Relaxed surfaces of Ti4TaN4 (I4/m)

Miller indices refer to the conventional cell with roughly a = 6.6 Å, c = 4.2 Å. A slab's termination, or an adsorbate's site, needn't be the most stable one. Unless it was free, the lattice is the bulk crystal's, which may come from another functional.

A (310) slab (20 N, 5 Ta and 20 Ti atoms), relaxed in PBEsol:
45
Lattice="4.2519 0 0 2.1259 10.5097 0 0 0 23.4188" pbc="T T F"
N 4.252 0.003 7.388
N 4.252 4.187 7.399
N 4.252 8.379 7.404
N 2.126 6.309 7.467
Ta 4.252 2.088 7.595
Ti 2.126 4.326 7.611
Ti 4.252 6.324 7.624
Ti 2.126 8.373 7.587
Ti 4.252 10.356 7.619
N 2.126 0.008 9.597
Ti 4.252 0.02 9.608
Ti 2.126 2.105 9.641
N 4.252 2.096 9.593
N 2.126 4.214 9.584
Ti 4.252 4.218 9.552
N 4.252 6.277 9.629
Ta 4.252 8.384 9.621
Ti 2.126 6.267 9.655
Ti 4.252 10.505 11.614
N 2.126 2.08 11.694
Ti 4.252 2.056 11.683
Ta 2.126 4.204 11.709
N 2.126 6.328 11.725
Ti 4.252 6.352 11.735
N 4.252 8.411 11.739
N 2.126 10.507 11.68
Ti 2.126 8.412 11.805
Ta 4.252 0.024 13.797
Ti 2.126 2.141 13.764
N 4.252 2.131 13.789
N 2.126 4.193 13.835
Ti 2.126 6.303 13.778
N 4.252 6.311 13.826
N 2.126 8.4 13.822
Ti 4.252 8.388 13.81
Ti 4.252 4.189 13.867
Ti 2.126 0.034 15.832
Ti 4.252 2.084 15.795
Ti 2.126 4.082 15.808
Ta 4.252 6.32 15.824
Ti 2.126 8.562 15.8
N 4.252 0.028 16.014
N 2.126 2.099 15.952
N 4.252 4.221 16.019
N 4.252 8.404 16.031

A (001) slab (20 N, 5 Ta and 20 Ti atoms), relaxed in PBEsol:
45
Lattice="6.6469 0 0 0 6.6469 0 0 0 23.4038" pbc="T T F"
N 4.629 0.712 7.363
N 0.712 2.018 7.363
N 5.935 4.629 7.363
N 2.018 5.935 7.363
Ta 0 0 7.49
Ti 2.597 1.218 7.581
Ti 5.429 2.597 7.581
Ti 1.218 4.05 7.581
Ti 4.05 5.429 7.581
Ti 4.63 0.674 9.599
N 2.661 1.304 9.6
Ti 0.674 2.017 9.599
N 5.343 2.661 9.6
Ta 3.323 3.323 9.568
N 1.304 3.986 9.6
Ti 5.973 4.63 9.599
N 3.986 5.343 9.6
Ti 2.017 5.973 9.599
Ta 0 0 11.702
N 4.63 0.685 11.702
Ti 2.635 1.265 11.702
N 0.685 2.017 11.702
Ti 5.382 2.635 11.702
Ti 1.265 4.012 11.702
N 5.962 4.63 11.702
Ti 4.012 5.382 11.702
N 2.017 5.962 11.702
Ti 4.63 0.674 13.805
N 2.661 1.304 13.804
Ti 0.674 2.017 13.805
N 5.343 2.661 13.804
Ta 3.323 3.323 13.835
N 1.304 3.986 13.804
Ti 5.973 4.63 13.805
N 3.986 5.343 13.804
Ti 2.017 5.973 13.805
Ti 2.597 1.218 15.822
Ti 5.429 2.597 15.822
Ti 1.218 4.05 15.822
Ti 4.05 5.429 15.822
Ta 0 0 15.914
N 4.629 0.712 16.041
N 0.712 2.018 16.041
N 5.935 4.629 16.041
N 2.018 5.935 16.041

A (101) slab (12 N, 3 Ta and 12 Ti atoms), relaxed in PBEsol:
27
Lattice="5.1585 0 0 0.8761 5.0836 0 0 0 24.91" pbc="T T F"
Ti 5.148 2.74 7.67
N 4.318 4.484 7.817
Ti 2.597 1.182 8.291
N 1.689 3.154 8.437
Ta 5.146 0.005 8.824
N 4.252 1.896 9.24
Ti 3.288 3.722 9.503
N 1.718 0.564 9.974
Ti 0.837 2.375 10.319
Ti 3.405 1.207 11.025
N 2.545 3.022 11.374
Ti 1.771 4.925 11.763
N 5.134 1.694 12.106
Ta 4.282 3.607 12.455
N 2.555 0.437 12.804
Ti 1.636 2.29 13.147
N 0.861 4.193 13.536
Ti 4.284 0.924 13.885
Ti 2.57 4.84 14.591
N 0.812 1.567 14.936
Ti 5.277 3.493 15.407
N 3.437 0.235 15.67
Ta 2.542 2.126 16.086
N 1.717 4.061 16.473
Ti 5.092 0.949 16.619
N 4.247 2.73 17.093
Ti 3.417 4.475 17.24

A (100) slab (16 N, 4 Ta and 16 Ti atoms), relaxed in PBEsol with the first 15 atoms held:
36
Lattice="4.2519 0 0 0 6.6469 0 0 0 27.5192" pbc="T T F"
N 2.126 1.31 11.448
Ti 0 1.277 11.456
N 0 5.972 12.084
Ti 2.126 5.965 12.05
Ti 0 4.006 12.82
N 2.126 3.998 12.787
N 0 2.013 13.422
Ti 2.126 2.047 13.415
Ta 0 0 14.097
N 0 4.634 14.772
Ti 2.126 4.6 14.779
Ti 0 2.641 15.374
N 2.126 2.649 15.407
N 0 0.675 16.11
Ti 2.126 0.682 16.144
Ta 0 6.515 7.589
N 0 4.622 8.019
Ti 2.126 4.604 8.313
N 2.126 2.67 8.698
Ti 0 2.707 8.754
N 0 0.682 9.43
Ti 2.126 0.762 9.433
N 2.126 5.345 10.135
Ti 0 5.364 10.131
Ta 2.126 3.306 10.802
N 2.126 5.345 16.72
Ti 0 5.353 16.692
Ta 2.126 3.32 17.396
N 2.126 1.283 18.132
Ti 0 1.212 18.212
Ti 2.126 5.889 18.624
N 0 5.957 18.755
Ti 0 3.998 19.262
N 2.126 4.065 19.488
Ti 2.126 2.222 19.913
N 0 2.157 20.083

A (100) slab (32 N, 8 Ta and 32 Ti atoms), relaxed in PBEsol:
72
Lattice="4.2519 0 0 0 13.2939 0 0 0 28.1939" pbc="T T F"
Ta 0 13.103 7.591
N 0 4.5 8.072
N 0 11.227 8.054
Ti 2.126 4.44 8.252
Ti 2.126 11.203 8.332
N 2.126 2.619 8.701
N 2.126 9.257 8.695
Ti 0 2.656 8.795
Ti 0 9.317 8.898
N 0 0.645 9.422
Ti 2.126 0.723 9.448
N 0 7.359 9.422
Ti 2.126 7.447 9.539
Ti 0 5.435 9.946
N 2.126 5.357 10.015
Ti 0 12.007 10.147
N 2.126 11.985 10.148
Ta 2.126 3.293 10.788
Ta 2.126 9.968 10.814
Ti 0 1.283 11.445
N 2.126 1.3 11.452
Ti 0 7.924 11.495
N 2.126 7.934 11.457
Ti 2.126 5.923 11.978
N 0 5.961 12.049
N 0 12.63 12.11
Ti 2.126 12.622 12.055
Ti 0 4.007 12.808
N 2.126 3.998 12.782
N 2.126 10.653 12.809
Ti 0 10.659 12.85
N 0 2.004 13.429
Ti 2.126 2.061 13.422
N 0 8.651 13.425
Ti 2.126 8.687 13.405
Ta 0 0.008 14.11
Ta 0 6.639 14.084
N 0 4.642 14.765
Ti 2.126 4.586 14.772
N 0 11.29 14.769
Ti 2.126 11.254 14.788
Ti 0 9.282 15.344
Ti 0 2.64 15.386
N 2.126 2.649 15.411
N 2.126 9.288 15.385
N 0 0.686 16.145
N 0 7.311 16.084
Ti 2.126 7.318 16.139
Ti 2.126 0.724 16.215
N 2.126 5.347 16.742
Ti 0 5.364 16.749
Ti 0 12.017 16.699
N 2.126 12.007 16.737
Ta 2.126 3.354 17.406
Ta 2.126 9.973 17.38
Ti 0 7.934 18.047
N 2.126 7.956 18.046
Ti 0 1.212 18.248
N 2.126 1.29 18.179
Ti 2.126 5.924 18.745
Ti 2.126 12.494 18.655
N 0 6.002 18.772
N 0 12.582 18.772
Ti 0 10.624 19.296
Ti 0 3.99 19.399
N 2.126 4.028 19.493
N 2.126 10.684 19.498
Ti 2.126 2.207 19.941
Ti 2.126 8.737 19.862
N 0 2.146 20.122
N 0 8.713 20.14
Ta 0 6.838 20.603

A (123) slab (32 N, 8 Ta and 32 Ti atoms), relaxed in PBEsol with the first 31 atoms held:
72
Lattice="5.1585 0 0 -0.8761 14.2327 0 0 0 25.1177" pbc="T T F"
N -0.014 3.09 10.637
N 0.856 5.964 10.639
N 1.675 8.796 10.624
N 2.544 11.67 10.626
Ti 0.882 1.328 11.288
Ti 1.648 4.12 11.254
Ti 2.527 7.041 11.254
Ta 3.406 9.84 11.271
Ti 4.285 12.639 11.288
N 2.544 2.357 11.905
N 4.269 8.01 11.916
N -0.021 10.884 11.918
N 0.798 13.716 11.903
Ti 0.772 9.04 12.534
Ti 1.651 11.961 12.534
Ta 3.406 0.527 12.55
Ti 4.285 3.326 12.567
Ti 0.006 6.248 12.567
N -0.021 1.571 13.198
N 0.798 4.403 13.183
N 1.668 7.277 13.185
N 3.392 12.93 13.196
Ti 1.651 2.648 13.813
Ta 2.53 5.447 13.83
Ti 3.409 8.246 13.847
Ti 4.288 11.168 13.847
Ti -0.104 13.96 13.813
N 3.392 3.617 14.475
N 4.262 6.491 14.477
N -0.078 9.323 14.462
N 0.792 12.197 14.464
Ti 1.024 12.046 7.633
Ti 2.754 0.728 7.663
N 2.601 13.17 7.981
N 4.315 1.762 8.097
N 1.868 10.395 8.13
N 0.945 7.435 8.242
Ta -0.821 14.193 8.626
Ti 0.761 2.769 8.833
Ti 2.36 8.525 8.756
Ti 3.395 11.515 8.81
Ti 1.722 5.771 8.862
N 2.507 3.902 9.256
N 3.39 6.756 9.285
N 1.73 1.068 9.363
N 0.024 12.365 9.364
Ti 3.366 2.208 9.924
Ta 4.216 4.93 9.944
Ti -0.04 7.67 9.952
Ti 0.896 10.624 10.016
Ti 1.631 13.441 9.99
Ti 4.301 1.852 15.107
Ti -0.088 4.681 15.078
Ti 0.822 7.551 15.132
Ta 1.714 10.341 15.167
Ti 2.577 13.069 15.181
N 0.796 2.91 15.716
N 4.213 14.219 15.735
N 2.529 8.551 15.797
N 3.445 11.354 15.846
Ti 4.212 9.486 16.246
Ti 3.375 6.75 16.311
Ti 0.024 12.513 16.264
Ti 2.559 3.87 16.388
Ta 1.614 1.096 16.463
N -0.187 7.758 17.038
N 1.633 13.531 17
N 3.346 2.135 17.124
N 4.182 4.957 17.084
Ti 4.078 0.338 17.43
Ti -0.15 3.193 17.463
Ta 0.636 6.055 17.492
